Relaxed structures: P63mc MoN(10-10) on Pa-3 CuS2(100)

1 cell of MoN(10-10) on 1 of CuS2(100), with [0001] along [010]; the film is strained by +2.2% and +0.5% in the plane and −0.7% along its normal. The learned potential PET-MAD placed the film on the substrate, for up to three pairs of terminations. DFT then relaxed up to 6 Å on each side of the interface, with the rest of the substrate held and the rest of the film rigid, and the same atoms of each slab alone.

The interface (8 Cu, 24 Mo, 24 N and 16 S atoms), relaxed in r2SCAN+rVV10:
72
Lattice="5.7607 0 0 0 5.7607 0 0 0 38.4" pbc="T T F"
S 5.145 0.732 6.566
S 3.494 3.613 6.568
Cu 2.983 0.067 7.362
Cu 5.649 2.946 7.361
S 2.281 2.369 7.634
S 0.596 5.249 7.635
S 5.156 2.273 9.541
S 3.484 5.155 9.542
Cu 2.853 2.876 10.043
Cu 0.025 5.757 10.043
S 2.293 0.591 10.667
S 0.588 3.47 10.665
S 5.158 0.609 12.387
S 3.473 3.412 12.491
Cu 0.039 2.866 12.844
Cu 2.842 5.758 12.952
S 0.59 5.132 13.506
S 2.254 2.289 13.715
S 3.455 4.937 15.217
Cu 0.007 0.016 15.536
Cu 2.805 2.828 16.077
S 2.419 0.47 16.367
S 5.519 1.669 17.003
S 5.664 4.22 17.092
N 2.64 0.149 18.044
N 2.741 2.993 18.117
Mo 4.128 1.495 18.973
Mo 1.288 1.684 18.958
Mo 1.31 4.305 18.957
Mo 4.145 4.5 18.959
N 5.656 0.124 19.687
N 5.537 3.008 19.71
N 2.656 1.533 20.56
N 2.763 4.439 20.566
Mo 4.151 0.182 21.265
Mo 4.177 2.91 21.335
Mo 1.297 3.071 21.282
Mo 1.261 0.023 21.358
N 5.643 1.547 22.162
N 5.535 4.421 22.167
N 2.828 0.102 22.996
N 2.605 2.986 22.986
Mo 1.282 1.403 23.811
Mo 4.168 1.684 23.787
Mo 4.135 4.285 23.814
Mo 1.258 4.567 23.794
N 5.47 0.124 24.626
N 5.724 2.995 24.612
N 2.775 1.552 25.456
N 2.631 4.432 25.461
Mo 4.165 3.08 26.139
Mo 1.249 0.221 26.156
Mo 4.137 0.034 26.406
Mo 1.292 2.903 26.383
N 5.532 1.555 27.1
N 5.647 4.432 27.097
N 2.616 0.099 27.94
N 2.808 2.978 27.934
Mo 1.287 1.638 28.737
Mo 4.133 4.515 28.738
Mo 4.111 1.444 28.766
Mo 1.306 4.325 28.758
N 5.669 0.101 29.503
N 5.511 2.982 29.505
N 2.692 1.53 30.638
N 2.739 4.411 30.628
Mo 4.219 0.124 31.009
Mo 1.206 3.006 31.005
Mo 1.135 0.038 31.093
Mo 4.296 2.926 31.102
N 5.622 1.525 31.792
N 5.569 4.403 31.794

The strained slab of P63mc MoN(10-10) alone (24 Mo and 24 N atoms), relaxed in r2SCAN+rVV10:
48
Lattice="5.7607 0 0 0 5.7607 0 0 0 26.88" pbc="T T F"
N 2.682 0.088 6.693
N 2.778 2.968 6.693
Mo 1.388 1.642 7.447
Mo 4.071 4.522 7.446
Mo 4.082 1.439 7.454
Mo 1.378 4.317 7.454
N 5.679 0.093 7.869
N 5.541 2.974 7.871
N 2.719 1.516 8.997
N 2.744 4.395 8.996
Mo 4.179 0.097 9.697
Mo 1.282 2.979 9.702
Mo 1.265 0.059 9.75
Mo 4.196 2.941 9.751
N 5.635 1.512 10.554
N 5.586 4.395 10.557
N 2.841 0.085 11.38
N 2.625 2.967 11.38
Mo 1.302 1.389 12.213
Mo 4.187 1.669 12.189
Mo 4.155 4.27 12.216
Mo 1.278 4.552 12.196
N 5.49 0.109 13.028
N 5.743 2.98 13.014
N 2.795 1.537 13.858
N 2.651 4.417 13.863
Mo 4.185 3.066 14.541
Mo 1.269 0.206 14.558
Mo 4.156 0.019 14.808
Mo 1.312 2.888 14.785
N 5.551 1.54 15.502
N 5.667 4.418 15.499
N 2.636 0.084 16.342
N 2.828 2.963 16.336
Mo 1.307 1.623 17.139
Mo 4.152 4.5 17.14
Mo 4.131 1.429 17.168
Mo 1.326 4.311 17.16
N 5.688 0.086 17.905
N 5.531 2.967 17.907
N 2.712 1.515 19.04
N 2.759 4.396 19.03
Mo 4.239 0.109 19.411
Mo 1.225 2.991 19.407
Mo 1.154 0.023 19.495
Mo 4.316 2.911 19.504
N 5.642 1.51 20.194
N 5.588 4.388 20.196

The interface (8 Cu, 24 Mo, 24 N and 16 S atoms), relaxed in r2SCAN+rVV10:
72
Lattice="5.7607 0 0 0 5.7607 0 0 0 38.4" pbc="T T F"
S 5.145 0.732 6.679
S 3.494 3.613 6.68
Cu 2.983 0.067 7.474
Cu 5.649 2.946 7.473
S 2.281 2.369 7.746
S 0.596 5.249 7.747
S 5.156 2.273 9.653
S 3.484 5.155 9.654
Cu 2.853 2.876 10.155
Cu 0.025 5.757 10.155
S 2.293 0.591 10.779
S 0.588 3.47 10.777
S 5.174 0.602 12.451
S 3.468 3.483 12.451
Cu 2.907 0.026 13.099
Cu 5.736 2.907 13.097
S 2.28 2.304 13.6
S 0.601 5.185 13.6
S 5.158 2.341 15.414
S 3.485 5.222 15.419
Cu 0.012 0.057 15.773
Cu 2.871 2.937 15.773
S 2.168 0.672 16.528
S 0.716 3.551 16.523
N 4.421 1.813 18.277
N 4.232 4.696 18.278
Mo 2.97 0.493 18.843
Mo 5.681 3.372 18.837
Mo 5.694 0.322 18.969
Mo 2.958 3.202 18.966
N 1.373 1.835 19.521
N 1.518 4.713 19.517
N 4.283 0.317 20.531
N 4.371 3.196 20.528
Mo 2.885 1.803 21.209
Mo 0.004 4.68 21.206
Mo 0.036 1.687 21.259
Mo 2.853 4.566 21.256
N 1.541 0.311 22.072
N 1.354 3.194 22.078
N 4.262 1.78 22.909
N 4.391 4.657 22.904
Mo 0.02 0.419 23.589
Mo 2.865 3.321 23.606
Mo 2.908 0.241 23.833
Mo 5.752 3.133 23.856
N 1.511 1.777 24.532
N 1.391 4.658 24.535
N 4.462 0.312 25.369
N 4.205 3.203 25.371
Mo 2.897 1.622 26.193
Mo 0.022 1.903 26.169
Mo 5.751 4.504 26.196
Mo 2.874 4.786 26.176
N 1.335 0.332 27.011
N 1.56 3.21 27.009
N 4.375 1.767 27.847
N 4.282 4.648 27.85
Mo 2.893 0.396 28.627
Mo 5.757 3.272 28.632
Mo 5.718 0.267 28.717
Mo 2.933 3.15 28.71
N 1.402 1.77 29.409
N 1.487 4.65 29.409
N 4.298 0.314 30.531
N 4.363 3.195 30.519
Mo 2.795 1.809 30.944
Mo 0.12 1.692 30.971
Mo 2.775 4.565 30.966
Mo 0.099 4.689 30.95
N 1.491 0.314 31.7
N 1.41 3.195 31.701

The strained slab of P63mc MoN(10-10) alone (24 Mo and 24 N atoms), relaxed in r2SCAN+rVV10:
48
Lattice="5.7607 0 0 0 5.7607 0 0 0 26.88" pbc="T T F"
N 4.39 1.786 6.699
N 4.267 4.669 6.7
Mo 2.996 0.506 7.428
Mo 5.659 3.384 7.424
Mo 5.697 0.284 7.468
Mo 2.959 3.163 7.466
N 1.369 1.807 7.9
N 1.526 4.687 7.894
N 4.272 0.283 8.998
N 4.386 3.161 8.995
Mo 0.028 1.686 9.741
Mo 2.878 1.779 9.717
Mo 2.864 4.566 9.738
Mo 0.015 4.654 9.712
N 1.534 0.289 10.558
N 1.364 3.172 10.564
N 4.267 1.774 11.385
N 4.389 4.651 11.379
Mo 0.021 0.422 12.082
Mo 2.866 3.324 12.099
Mo 2.909 0.244 12.326
Mo 5.754 3.136 12.349
N 1.513 1.78 13.025
N 1.392 4.661 13.028
N 4.463 0.315 13.862
N 4.207 3.206 13.864
Mo 2.899 1.625 14.686
Mo 0.024 1.906 14.662
Mo 5.752 4.507 14.689
Mo 2.875 4.789 14.669
N 1.337 0.335 15.504
N 1.562 3.213 15.502
N 4.376 1.77 16.34
N 4.283 4.651 16.343
Mo 2.895 0.399 17.12
Mo 5.759 3.276 17.125
Mo 5.72 0.27 17.21
Mo 2.934 3.153 17.203
N 1.404 1.773 17.901
N 1.488 4.653 17.902
N 4.3 0.317 19.024
N 4.365 3.198 19.012
Mo 2.796 1.812 19.437
Mo 0.101 4.692 19.443
Mo 0.122 1.695 19.464
Mo 2.776 4.568 19.459
N 1.492 0.317 20.193
N 1.411 3.198 20.194
